Relaxed structures from a DFT study of the 180° domain wall on (21-30) in wurtzite Al0.417Ga0.583N

They can include metastable forms and reference structures, such as a clean host or a free molecule. Learned potentials proposed many of the starting structures, and made any amorphous part.

The alloy with the wall at one place (Al45Ga63N108), relaxed in r2SCAN+rVV10:
216
Lattice="10.1981 0 -0.0011 0 8.3193 -0.0005 -0.0031 2.9677 27.8872" pbc="T T T"
N 7.785 0.259 0.334
N 2.716 0.245 0.378
Ga 4.686 0.247 0.414
Ga 9.778 0.261 0.364
N 0.158 2.045 0.688
Ga 2.135 2.01 0.739
Al 7.207 1.979 0.729
N 5.3 2.013 0.793
N 2.759 5.597 1.437
N 7.87 5.591 1.426
Al 9.775 5.592 1.402
Al 4.66 5.59 1.451
N 0.167 7.337 1.719
Ga 2.106 7.369 1.743
Ga 7.2 7.362 1.719
N 5.258 7.333 1.786
Al 4.656 2.617 2.443
N 7.81 2.595 2.394
Ga 9.751 2.624 2.415
N 2.766 2.596 2.464
N 0.174 4.43 2.739
Ga 2.114 4.396 2.78
N 5.233 4.386 2.778
Ga 7.184 4.394 2.759
N 7.805 7.941 3.484
N 2.766 8.002 3.465
Al 4.662 7.963 3.47
Ga 9.749 7.97 3.454
N 0.244 1.431 3.786
Al 2.14 1.423 3.811
N 5.219 1.427 3.809
Ga 7.173 1.422 3.802
N 2.781 5.004 4.496
Al 4.672 4.995 4.487
N 7.793 5.023 4.496
Ga 9.739 5.004 4.481
Ga 2.114 6.79 4.834
N 5.298 6.759 4.789
Al 7.199 6.777 4.836
N 0.168 6.797 4.867
N 2.735 1.974 5.523
Al 4.638 2.024 5.51
N 7.833 2.026 5.515
Ga 9.776 2.006 5.516
N 0.188 3.807 5.853
Ga 2.134 3.8 5.865
N 5.216 3.799 5.853
Ga 7.175 3.81 5.874
N 7.839 7.325 6.537
Ga 4.665 7.365 6.535
Al 9.747 7.376 6.546
N 2.724 7.412 6.564
N 0.19 0.798 6.925
Al 2.1 0.834 6.895
Ga 7.215 0.822 6.901
N 5.272 0.862 6.85
N 2.787 4.404 7.587
Al 4.679 4.399 7.572
N 7.783 4.411 7.623
Ga 9.732 4.4 7.571
N 5.311 6.149 7.91
N 0.158 6.204 7.884
Ga 2.105 6.187 7.926
Al 7.209 6.185 7.917
N 2.7 1.386 8.601
Ga 4.653 1.435 8.599
N 7.855 1.444 8.636
Al 9.76 1.417 8.602
N 0.16 3.171 8.925
Ga 2.105 3.207 8.947
N 5.31 3.237 8.922
Al 7.208 3.2 8.951
Ga 4.655 6.784 9.637
N 7.798 6.811 9.602
Ga 9.755 6.793 9.629
N 2.697 6.801 9.671
N 0.189 8.604 9.982
Al 2.09 8.561 9.971
N 5.338 8.572 9.973
Al 7.229 8.575 9.967
N 2.719 3.843 10.669
Ga 4.667 3.805 10.673
N 7.787 3.767 10.656
Ga 9.742 3.799 10.651
N 0.224 5.582 10.991
Al 2.121 5.598 11.002
Ga 7.189 5.585 10.988
N 5.252 5.612 11.063
N 2.708 9.119 11.664
Ga 4.653 9.148 11.704
Al 9.757 9.145 11.683
N 7.855 9.179 11.653
N 0.169 2.569 12.015
Ga 2.106 2.603 12.029
Al 7.206 2.601 12.029
N 5.318 2.615 12.079
N 2.745 6.216 12.682
N 7.843 6.182 12.717
Ga 9.772 6.2 12.72
Al 4.636 6.19 12.755
N 0.191 7.997 13.021
Al 2.115 7.952 13.007
Ga 7.215 7.965 13.01
N 5.226 7.931 13.078
N 2.792 3.218 13.712
Al 4.697 3.234 13.747
N 7.795 3.2 13.699
Ga 9.771 3.224 13.715
Ga 2.159 4.98 14.047
N 0.187 4.982 14.064
N 5.218 4.996 14.088
Ga 7.212 4.972 14.071
N 2.193 8.541 14.797
Al 0.283 8.569 14.819
Al 5.368 8.572 14.845
N 7.264 8.552 14.851
Ga 2.827 1.976 15.192
N 4.822 2.002 15.19
Ga 7.889 1.987 15.216
N 9.87 1.96 15.176
Ga 0.252 5.595 15.898
N 2.223 5.587 15.883
Al 5.366 5.595 15.876
N 7.28 5.564 15.926
Ga 2.847 7.369 16.183
N 4.786 7.358 16.156
Ga 7.928 7.357 16.193
N 9.868 7.403 16.155
Ga 0.271 2.611 16.88
N 2.215 2.585 16.914
Al 5.383 2.616 16.874
N 7.277 2.631 16.937
Ga 2.853 4.388 17.229
N 4.793 4.379 17.184
Al 7.902 4.387 17.239
N 9.792 4.391 17.237
Ga 0.293 7.984 17.913
N 2.252 7.988 17.941
Ga 5.371 7.981 17.91
N 7.316 8.007 17.926
Al 2.847 9.747 18.259
N 4.746 9.803 18.26
Al 7.901 9.762 18.273
N 9.789 9.753 18.258
Ga 5.39 4.983 18.94
Ga 0.271 4.983 18.965
N 2.223 5.027 18.951
N 7.342 4.956 18.954
Al 2.813 6.784 19.282
N 4.708 6.768 19.278
Ga 7.939 6.778 19.286
N 9.882 6.794 19.315
N 2.204 10.332 19.922
Ga 0.258 10.337 19.98
Al 5.391 10.346 19.958
N 7.3 10.34 19.975
Ga 2.837 3.8 20.32
N 4.793 3.776 20.345
Al 7.908 3.787 20.327
N 9.809 3.808 20.368
Al 0.277 7.368 21.009
N 2.176 7.355 20.969
Ga 5.38 7.362 21
N 7.32 7.407 21.012
N 9.822 9.106 21.347
Ga 2.827 9.152 21.329
N 4.773 9.176 21.299
Al 7.923 9.163 21.331
Al 0.263 4.393 22.038
N 2.158 4.362 22.048
Al 5.382 4.387 22.03
N 7.281 4.354 22.023
N 9.884 6.165 22.339
N 4.787 6.143 22.395
Ga 2.829 6.162 22.361
Ga 7.928 6.165 22.369
Ga 5.386 9.76 23.046
N 7.344 9.779 23.019
Ga 0.265 9.76 23.066
N 2.219 9.789 23.058
Al 2.813 3.224 23.394
N 4.71 3.238 23.366
Al 7.932 3.214 23.386
N 9.829 3.261 23.407
N 2.232 6.749 24.105
Ga 0.29 6.763 24.088
Al 5.367 6.762 24.085
N 7.262 6.761 24.095
N 4.784 8.521 24.417
Ga 2.835 8.556 24.421
Ga 7.93 8.556 24.414
N 9.873 8.558 24.47
Al 0.269 3.801 25.111
N 2.17 3.842 25.066
Ga 5.38 3.812 25.103
N 7.326 3.757 25.09
N 4.714 5.607 25.438
Al 2.82 5.575 25.454
Ga 7.941 5.561 25.466
N 9.882 5.554 25.491
N 2.147 9.158 26.137
Al 0.265 9.158 26.164
Ga 5.392 9.154 26.161
N 7.325 9.184 26.153
Ga 2.781 10.939 26.427
Al 7.927 10.926 26.444
N 9.846 10.911 26.406
N 4.756 10.933 26.458
Al 0.282 6.222 27.142
N 2.194 6.188 27.105
Ga 5.343 6.204 27.164
N 7.324 6.154 27.185
Ga 7.922 7.932 27.483
Ga 2.798 7.955 27.487
N 9.917 7.961 27.501
N 4.781 7.98 27.551

The alloy with the wall at one place (Al45Ga63N108), relaxed in r2SCAN+rVV10:
216
Lattice="10.1981 0 0.0006 0 8.3193 -0.0004 0.0014 2.968 27.8874" pbc="T T T"
N 2.749 0.224 0.341
N 7.861 0.239 0.386
Al 4.654 0.257 0.368
Al 9.763 0.254 0.375
N 0.156 1.969 0.732
N 5.22 2.002 0.714
Ga 7.214 1.991 0.737
Ga 2.137 1.979 0.751
N 2.782 5.598 1.433
Al 4.691 5.593 1.412
Ga 9.759 5.607 1.44
N 7.78 5.562 1.456
N 0.171 7.402 1.704
Ga 2.11 7.368 1.724
N 5.242 7.369 1.686
Ga 7.183 7.367 1.729
Al 4.673 2.618 2.405
Ga 9.739 2.616 2.428
N 2.781 2.588 2.464
N 7.792 2.636 2.467
N 5.291 4.38 2.721
N 0.191 4.398 2.781
Ga 2.127 4.391 2.768
Al 7.182 4.392 2.776
Ga 4.64 7.99 3.44
N 2.688 7.984 3.489
N 7.811 8.022 3.456
Ga 9.762 7.985 3.461
N 0.238 1.449 3.811
Al 2.131 1.434 3.806
Al 7.188 1.445 3.805
N 5.294 1.479 3.789
N 2.715 5.04 4.5
Ga 4.661 4.979 4.477
N 7.785 4.952 4.483
Ga 9.742 4.995 4.509
Al 2.097 6.787 4.822
N 5.281 6.779 4.808
Ga 7.216 6.784 4.824
N 0.195 6.793 4.864
N 2.783 2.015 5.472
Al 4.684 2.031 5.497
N 7.776 2.025 5.504
Ga 9.733 2.02 5.521
N 0.167 3.809 5.911
Ga 2.118 3.8 5.862
N 5.297 3.783 5.883
Al 7.201 3.795 5.862
N 2.71 7.357 6.51
Ga 4.652 7.373 6.538
N 7.858 7.414 6.55
Al 9.756 7.366 6.55
N 5.31 0.855 6.838
N 0.16 0.796 6.89
Ga 2.106 0.843 6.868
Al 7.209 0.843 6.869
N 2.776 4.363 7.598
Al 4.671 4.391 7.562
N 7.848 4.361 7.551
Al 9.748 4.398 7.586
N 0.147 6.163 7.88
Ga 2.105 6.162 7.909
N 5.244 6.153 7.933
Ga 7.202 6.173 7.898
Ga 4.667 1.444 8.58
Ga 9.745 1.447 8.612
N 2.71 1.475 8.601
N 7.79 1.463 8.556
Al 2.098 3.225 8.932
N 5.328 3.244 8.905
Al 7.22 3.221 8.926
N 0.197 3.264 8.95
Al 4.643 6.77 9.615
N 7.828 6.774 9.625
Ga 9.762 6.765 9.637
N 2.741 6.744 9.655
N 5.251 8.518 9.95
N 0.154 8.57 10.018
Ga 2.099 8.552 9.957
Ga 7.198 8.57 9.957
N 2.705 3.837 10.611
Ga 4.655 3.814 10.637
N 7.86 3.771 10.624
Al 9.758 3.806 10.657
N 0.194 5.552 11.041
Al 2.09 5.576 10.999
N 5.271 5.618 10.967
Ga 7.208 5.567 11.002
N 2.736 9.155 11.684
Ga 4.665 9.163 11.694
N 7.855 9.195 11.686
Al 9.74 9.159 11.711
N 0.124 2.595 11.966
Ga 2.107 2.614 11.965
N 5.333 2.619 11.976
Al 7.249 2.622 11.984
N 2.693 6.168 12.664
Ga 4.675 6.22 12.691
N 7.849 6.179 12.707
Al 9.763 6.215 12.694
Ga 2.107 7.939 13.024
N 0.112 7.966 13.045
Ga 7.236 7.955 13.027
N 5.252 7.984 13.087
Ga 0.227 3.224 13.809
N 2.202 3.198 13.801
Ga 5.382 3.224 13.821
N 7.368 3.244 13.766
N 9.837 5.006 14.142
Ga 2.804 4.954 14.17
N 4.778 4.993 14.192
Al 7.925 4.973 14.153
Al 0.259 8.56 14.836
N 2.17 8.554 14.859
Al 5.381 8.563 14.873
N 7.277 8.574 14.858
Ga 2.844 2.006 15.155
N 4.79 1.994 15.196
Ga 7.924 2.026 15.161
N 9.86 1.978 15.164
N 7.271 5.572 15.811
Ga 0.288 5.595 15.852
N 2.228 5.559 15.902
Al 5.382 5.587 15.86
Ga 2.857 7.364 16.195
N 4.811 7.36 16.204
Ga 7.919 7.365 16.197
N 9.858 7.396 16.167
Ga 0.287 2.611 16.891
Al 5.376 2.622 16.888
N 7.27 2.589 16.916
N 2.234 2.658 16.888
Al 2.861 4.393 17.239
N 4.768 4.398 17.222
Ga 7.903 4.393 17.229
N 9.842 4.401 17.23
Ga 0.274 7.976 17.913
N 2.217 7.966 17.92
Al 5.389 7.963 17.911
N 7.282 8.001 17.926
N 4.788 9.729 18.211
Al 7.917 9.747 18.258
Ga 2.841 9.761 18.267
N 9.819 9.767 18.298
N 2.261 4.951 18.939
Al 5.355 4.991 18.933
Ga 0.305 4.979 18.952
N 7.248 4.987 18.956
Ga 2.863 6.767 19.289
N 4.825 6.78 19.282
Ga 7.902 6.781 19.302
N 9.846 6.763 19.279
Al 0.268 10.34 19.977
Ga 5.392 10.342 19.957
N 7.339 10.301 19.968
N 2.17 10.377 19.986
Al 2.816 3.799 20.328
N 4.718 3.822 20.279
Ga 7.943 3.796 20.321
N 9.895 3.777 20.353
Ga 0.263 7.371 21.006
N 2.203 7.368 21.002
Al 5.401 7.37 20.992
N 7.3 7.387 21.062
N 4.779 9.115 21.328
Al 7.925 9.153 21.346
N 9.825 9.18 21.321
Ga 2.834 9.162 21.351
Al 0.277 4.393 22.039
N 2.184 4.359 22.028
Ga 5.384 4.4 22.017
N 7.335 4.412 22.062
N 4.778 6.213 22.342
N 9.825 6.136 22.36
Ga 2.834 6.168 22.377
Al 7.926 6.178 22.375
N 7.339 9.794 23.027
Ga 0.283 9.766 23.055
N 2.239 9.759 23.102
Ga 5.38 9.754 23.064
Al 2.806 3.214 23.401
N 4.698 3.224 23.393
Al 7.949 3.225 23.391
N 9.849 3.257 23.417
N 7.344 6.737 24.08
Ga 0.273 6.762 24.084
N 2.224 6.814 24.1
Ga 5.391 6.782 24.095
Al 2.841 8.565 24.431
Ga 7.924 8.559 24.415
N 9.86 8.562 24.435
N 4.737 8.573 24.474
Al 0.282 3.801 25.119
N 2.184 3.77 25.104
Ga 5.382 3.795 25.122
N 7.327 3.83 25.067
N 9.819 5.535 25.451
Ga 2.833 5.57 25.463
N 4.768 5.59 25.5
Al 7.927 5.575 25.45
N 2.248 9.178 26.118
N 7.24 9.163 26.133
Ga 0.306 9.174 26.161
Al 5.358 9.159 26.169
Al 2.829 10.929 26.44
Ga 7.915 10.929 26.43
N 4.752 10.901 26.48
N 9.906 10.97 26.474
N 7.277 6.167 27.103
Ga 0.236 6.198 27.15
N 2.206 6.196 27.163
Al 5.369 6.202 27.168
Ga 7.864 7.943 27.486
Ga 2.836 7.954 27.485
N 4.829 7.954 27.511
N 9.838 7.968 27.495

The alloy with the wall at one place (Al45Ga63N108), relaxed in r2SCAN+rVV10:
216
Lattice="10.1981 0 0 0 8.3193 0 0.0029 2.9665 27.8876" pbc="T T T"
N 2.75 0.223 0.34
N 7.862 0.237 0.385
Al 4.654 0.255 0.368
Al 9.763 0.252 0.373
N 0.156 1.968 0.73
N 5.221 2 0.714
Ga 7.215 1.989 0.736
Ga 2.137 1.978 0.751
N 2.782 5.596 1.433
Al 4.691 5.591 1.413
Ga 9.76 5.605 1.439
N 7.781 5.56 1.455
N 0.172 7.4 1.702
Ga 2.111 7.367 1.724
N 5.243 7.367 1.686
Ga 7.184 7.365 1.728
Al 4.673 2.617 2.406
Ga 9.74 2.614 2.426
N 2.782 2.587 2.463
N 7.793 2.634 2.465
N 5.292 4.378 2.722
N 0.193 4.396 2.779
Ga 2.128 4.389 2.769
Al 7.183 4.39 2.776
Ga 4.642 7.988 3.441
N 2.69 7.982 3.488
N 7.813 8.02 3.454
Ga 9.763 7.984 3.459
N 0.24 1.447 3.809
Al 2.132 1.433 3.806
Al 7.19 1.443 3.805
N 5.296 1.478 3.789
N 7.787 4.95 4.483
N 2.717 5.037 4.501
Ga 4.663 4.976 4.479
Ga 9.745 4.993 4.508
Al 2.099 6.785 4.822
N 5.283 6.778 4.809
Ga 7.218 6.782 4.822
N 0.198 6.79 4.86
N 2.786 2.014 5.472
Al 4.686 2.029 5.498
N 7.778 2.023 5.502
Ga 9.736 2.019 5.518
N 0.17 3.807 5.91
Ga 2.121 3.798 5.864
N 5.299 3.782 5.886
Al 7.204 3.792 5.862
N 2.713 7.355 6.509
Ga 4.655 7.37 6.54
N 7.861 7.412 6.547
Al 9.759 7.363 6.545
N 5.313 0.853 6.838
N 0.164 0.793 6.885
Ga 2.11 0.841 6.868
Al 7.212 0.84 6.867
N 2.779 4.361 7.602
Al 4.675 4.39 7.568
N 7.851 4.359 7.553
Al 9.752 4.397 7.585
N 0.152 6.162 7.873
Ga 2.107 6.161 7.907
N 5.247 6.153 7.937
Ga 7.203 6.172 7.893
Ga 4.669 1.444 8.579
Ga 9.749 1.446 8.604
N 2.714 1.471 8.6
N 7.795 1.458 8.551
Al 2.102 3.22 8.935
N 5.33 3.241 8.911
Al 7.222 3.212 8.924
N 0.2 3.258 8.948
Al 4.645 6.766 9.627
N 7.839 6.778 9.618
Ga 9.768 6.764 9.633
N 2.748 6.75 9.654
N 5.265 8.513 9.947
N 0.165 8.566 10.008
Ga 2.105 8.552 9.967
Ga 7.206 8.569 9.961
N 2.711 3.833 10.617
Ga 4.655 3.822 10.648
N 7.866 3.76 10.623
Al 9.76 3.81 10.654
N 0.184 5.544 10.996
Al 2.104 5.57 10.967
N 5.254 5.615 10.96
Ga 7.235 5.553 10.954
N 2.737 9.171 11.665
Ga 4.701 9.183 11.665
N 7.854 9.209 11.661
Al 9.762 9.181 11.675
N 0.132 2.605 11.969
Ga 2.112 2.609 11.978
N 5.344 2.627 11.988
Al 7.253 2.617 11.993
N 7.336 6.15 12.795
Al 0.262 6.2 12.77
N 2.176 6.161 12.754
Ga 5.36 6.201 12.804
Ga 2.79 7.924 13.137
Ga 7.912 7.933 13.122
N 9.911 7.954 13.106
N 4.768 7.968 13.182
Ga 0.225 3.227 13.813
N 2.206 3.21 13.81
Ga 5.383 3.216 13.836
N 7.373 3.243 13.775
Ga 2.828 4.984 14.128
Al 7.933 4.987 14.126
N 9.819 5.033 14.101
N 4.761 5 14.184
Al 0.272 8.554 14.795
N 2.156 8.554 14.84
Al 5.378 8.553 14.843
N 7.255 8.561 14.814
Ga 2.837 2.016 15.164
N 4.789 1.988 15.203
Ga 7.918 2.022 15.164
N 9.858 1.974 15.159
Ga 0.285 5.599 15.846
N 7.271 5.564 15.808
N 2.23 5.556 15.892
Al 5.376 5.584 15.873
Ga 2.851 7.363 16.203
N 4.811 7.361 16.208
Ga 7.91 7.363 16.195
N 9.856 7.405 16.156
Ga 0.282 2.606 16.888
Al 5.372 2.616 16.892
N 7.267 2.582 16.916
N 2.228 2.656 16.893
Al 2.854 4.394 17.233
N 4.764 4.393 17.224
Ga 7.9 4.391 17.224
N 9.84 4.4 17.219
Ga 0.268 7.976 17.905
N 2.212 7.968 17.922
Al 5.385 7.962 17.91
N 7.279 8.001 17.922
N 4.784 9.727 18.216
Al 7.915 9.745 18.26
Ga 2.838 9.761 18.271
N 9.815 9.766 18.297
N 2.258 4.95 18.937
Ga 0.302 4.978 18.946
Al 5.352 4.989 18.934
N 7.245 4.984 18.953
Ga 2.86 6.765 19.289
N 4.822 6.778 19.282
Ga 7.899 6.778 19.299
N 9.842 6.762 19.274
Al 0.265 10.339 19.977
Ga 5.389 10.34 19.959
N 7.336 10.299 19.968
N 2.167 10.376 19.988
Al 2.813 3.798 20.327
N 4.715 3.821 20.28
Ga 7.941 3.795 20.32
N 9.892 3.777 20.349
Ga 0.261 7.37 21.002
N 2.2 7.367 21.001
Al 5.398 7.368 20.992
N 7.298 7.386 21.059
N 4.777 9.113 21.33
Al 7.923 9.151 21.346
N 9.822 9.178 21.319
Ga 2.831 9.16 21.352
Al 0.275 4.392 22.036
N 2.182 4.358 22.027
Ga 5.382 4.399 22.017
N 7.333 4.41 22.061
N 4.776 6.212 22.342
N 9.823 6.135 22.358
Ga 2.832 6.167 22.377
Al 7.924 6.177 22.374
N 7.338 9.792 23.026
Ga 0.282 9.765 23.055
N 2.237 9.758 23.102
Ga 5.378 9.752 23.065
Al 2.804 3.213 23.4
N 4.696 3.222 23.393
Al 7.947 3.223 23.39
N 9.848 3.255 23.414
N 7.342 6.736 24.078
Ga 0.272 6.761 24.083
N 2.222 6.813 24.099
Ga 5.389 6.781 24.095
Al 2.839 8.563 24.431
Ga 7.923 8.558 24.415
N 9.859 8.561 24.434
N 4.736 8.571 24.474
Al 0.281 3.8 25.118
N 2.183 3.769 25.103
Ga 5.381 3.793 25.122
N 7.326 3.828 25.066
N 9.818 5.534 25.449
Al 7.926 5.573 25.449
Ga 2.832 5.569 25.462
N 4.767 5.589 25.5
N 2.247 9.177 26.118
N 7.239 9.161 26.133
Ga 0.305 9.172 26.161
Al 5.357 9.157 26.169
Al 2.829 10.927 26.44
Ga 7.915 10.928 26.429
N 4.751 10.9 26.48
N 9.905 10.968 26.471
Ga 0.236 6.196 27.149
N 7.277 6.165 27.102
N 2.207 6.194 27.163
Al 5.369 6.2 27.168
Ga 7.864 7.941 27.486
Ga 2.836 7.952 27.485
N 4.829 7.952 27.511
N 9.838 7.966 27.494

The alloy with the wall at one place (Al45Ga63N108), relaxed in r2SCAN+rVV10:
216
Lattice="10.1981 0 0 0 8.3193 0 0.0029 2.9665 27.8876" pbc="T T T"
N 2.753 0.224 0.342
N 7.865 0.239 0.389
Al 4.657 0.256 0.37
Al 9.766 0.254 0.377
N 0.159 1.969 0.733
N 5.224 2.001 0.716
Ga 7.218 1.99 0.74
Ga 2.14 1.979 0.752
N 2.785 5.598 1.435
Al 4.695 5.592 1.415
Ga 9.763 5.607 1.442
N 7.784 5.561 1.458
N 0.175 7.401 1.706
Ga 2.114 7.368 1.726
N 5.246 7.368 1.688
Ga 7.187 7.366 1.733
Al 4.676 2.618 2.407
Ga 9.743 2.615 2.429
N 2.785 2.588 2.465
N 7.796 2.635 2.469
N 5.295 4.379 2.724
N 0.196 4.398 2.782
Ga 2.131 4.39 2.77
Al 7.186 4.391 2.779
Ga 4.645 7.989 3.443
N 2.692 7.983 3.49
N 7.816 8.021 3.459
Ga 9.766 7.985 3.463
N 0.243 1.448 3.812
Al 2.135 1.434 3.807
Al 7.193 1.445 3.808
N 5.299 1.478 3.791
N 2.72 5.039 4.502
Ga 4.666 4.978 4.48
N 7.79 4.951 4.486
Ga 9.747 4.994 4.511
Al 2.102 6.786 4.824
N 5.286 6.779 4.811
Ga 7.221 6.783 4.829
N 0.2 6.792 4.865
N 2.788 2.016 5.473
Al 4.689 2.03 5.498
N 7.781 2.025 5.506
Ga 9.738 2.02 5.521
N 0.172 3.808 5.912
Ga 2.123 3.799 5.865
N 5.302 3.783 5.887
Al 7.207 3.794 5.866
N 2.715 7.356 6.511
Ga 4.658 7.371 6.542
N 7.863 7.412 6.555
Al 9.761 7.365 6.551
N 5.316 0.854 6.838
N 0.165 0.795 6.888
Ga 2.112 0.842 6.867
Al 7.214 0.842 6.871
N 2.782 4.363 7.602
Al 4.677 4.391 7.566
N 7.853 4.36 7.556
Al 9.753 4.399 7.586
N 0.153 6.163 7.882
Ga 2.111 6.162 7.911
N 5.251 6.153 7.937
Ga 7.208 6.172 7.906
Ga 4.672 1.443 8.579
Ga 9.75 1.446 8.608
N 2.716 1.475 8.597
N 7.796 1.462 8.556
Al 2.106 3.223 8.938
N 5.333 3.242 8.909
Al 7.227 3.219 8.933
N 0.203 3.262 8.949
Al 4.653 6.767 9.623
N 7.834 6.773 9.636
Ga 9.77 6.764 9.641
N 2.749 6.748 9.655
N 5.258 8.519 9.949
N 0.161 8.573 10.013
Ga 2.107 8.557 9.956
Ga 7.204 8.573 9.96
N 2.704 3.83 10.618
Ga 4.659 3.813 10.638
N 7.864 3.761 10.633
Al 9.767 3.809 10.649
N 0.197 5.555 11.043
Al 2.1 5.576 10.989
N 5.274 5.618 10.978
Ga 7.215 5.562 11.008
N 2.737 9.164 11.679
Ga 4.67 9.154 11.691
N 7.86 9.197 11.688
Al 9.748 9.152 11.702
N 0.146 2.599 11.982
Ga 2.09 2.624 12.014
N 5.35 2.62 12.006
Al 7.238 2.626 12.02
N 2.721 6.162 12.67
Ga 4.657 6.191 12.731
Al 9.759 6.195 12.724
N 7.869 6.15 12.752
Ga 2.11 7.945 13.01
N 0.111 7.962 13.035
Ga 7.241 7.952 13.021
N 5.253 7.975 13.081
N 2.748 3.212 13.711
Ga 4.725 3.229 13.725
N 7.783 3.257 13.703
Ga 9.767 3.253 13.708
N 0.17 5.027 14.05
Ga 2.142 4.972 14.064
N 5.304 5.009 14.104
Al 7.216 4.987 14.077
N 2.16 8.545 14.85
Al 0.254 8.57 14.822
Al 5.379 8.564 14.866
N 7.273 8.561 14.856
Ga 2.816 1.979 15.197
N 4.798 1.975 15.22
Ga 7.883 2.005 15.197
N 9.864 1.977 15.167
Ga 0.264 5.61 15.897
N 2.252 5.56 15.91
Al 5.374 5.593 15.898
N 7.288 5.581 15.864
Ga 2.86 7.355 16.185
N 4.808 7.362 16.203
Ga 7.922 7.363 16.202
N 9.857 7.408 16.164
Ga 0.28 2.612 16.878
Al 5.374 2.619 16.884
N 7.265 2.593 16.93
N 2.221 2.661 16.895
Al 2.863 4.394 17.229
N 4.765 4.391 17.225
Ga 7.905 4.394 17.239
N 9.838 4.397 17.236
Ga 0.276 7.984 17.914
N 2.219 7.968 17.914
Al 5.389 7.967 17.912
N 7.282 8.006 17.931
N 4.786 9.732 18.217
Al 7.918 9.747 18.268
Ga 2.841 9.76 18.272
N 9.818 9.772 18.298
N 2.264 4.949 18.937
Al 5.356 4.99 18.938
Ga 0.309 4.979 18.958
N 7.247 4.986 18.966
Ga 2.863 6.767 19.285
N 4.826 6.78 19.281
Ga 7.901 6.782 19.303
N 9.847 6.765 19.276
Al 0.268 10.342 19.978
Ga 5.392 10.342 19.96
N 7.34 10.303 19.975
N 2.17 10.377 19.988
Al 2.817 3.799 20.328
N 4.718 3.822 20.283
Ga 7.943 3.797 20.328
N 9.896 3.779 20.356
Ga 0.264 7.372 21.005
N 2.204 7.368 21
Al 5.402 7.37 20.993
N 7.301 7.388 21.065
N 4.78 9.114 21.331
N 9.826 9.18 21.322
Ga 2.835 9.162 21.352
Al 7.926 9.153 21.351
Al 0.279 4.393 22.042
N 2.186 4.359 22.029
Ga 5.385 4.4 22.02
N 7.336 4.412 22.069
N 4.779 6.213 22.343
N 9.827 6.137 22.361
Ga 2.835 6.169 22.377
Al 7.928 6.179 22.378
N 7.341 9.794 23.031
Ga 0.285 9.766 23.057
N 2.241 9.759 23.103
Ga 5.382 9.753 23.067
Al 2.808 3.214 23.402
N 4.699 3.223 23.396
Al 7.95 3.225 23.395
N 9.851 3.256 23.419
N 7.346 6.738 24.083
Ga 0.275 6.763 24.086
N 2.226 6.814 24.1
Ga 5.393 6.782 24.097
Al 2.843 8.565 24.432
Ga 7.926 8.559 24.418
N 9.862 8.562 24.436
N 4.739 8.573 24.476
Al 0.285 3.801 25.122
N 2.186 3.77 25.105
Ga 5.385 3.795 25.125
N 7.33 3.83 25.071
N 9.821 5.536 25.452
Ga 2.835 5.57 25.463
N 4.77 5.59 25.502
Al 7.93 5.575 25.452
N 2.251 9.178 26.12
N 7.243 9.163 26.136
Ga 0.308 9.174 26.163
Al 5.361 9.158 26.171
Al 2.832 10.928 26.442
Ga 7.918 10.929 26.433
N 4.754 10.901 26.482
N 9.908 10.97 26.475
N 7.28 6.166 27.106
Ga 0.24 6.198 27.152
N 2.21 6.195 27.165
Al 5.372 6.202 27.17
Ga 7.867 7.943 27.489
Ga 2.84 7.954 27.487
N 4.832 7.953 27.513
N 9.842 7.968 27.497
